Relaxed crystal structures

Zr2NiAl8 (P4/mmm), relaxed in r2SCAN:
{"group": "P4/mmm", "cell": {"a": 4.096, "c": 10.777}, "sites": [["Zr", "2g", 0, 0, 0.3142], ["Ni", "1a", 0, 0, 0], ["Al", "2e", 0, 0.5, 0.5], ["Al", "2h", 0.5, 0.5, 0.3064], ["Al", "4i", 0, 0.5, 0.1219]]}

ZrNi (Cmcm), relaxed in r2SCAN:
{"group": "Cmcm", "cell": {"a": 3.266, "b": 10.022, "c": 4.044}, "sites": [["Zr", "4c", 0, 0.1381, 0.25], ["Ni", "4c", 0, 0.4169, 0.25]]}

Zr2Ni7 (C2/m), relaxed in r2SCAN:
{"group": "C2/m", "cell": {"a": 4.648, "b": 8.156, "c": 6.241, "beta": 106.03}, "sites": [["Zr", "4i", 0.3917, 0, 0.7277], ["Ni", "2a", 0, 0, 0], ["Ni", "4e", 0.25, 0.25, 0], ["Ni", "8j", 0.127, 0.1663, 0.3434]]}
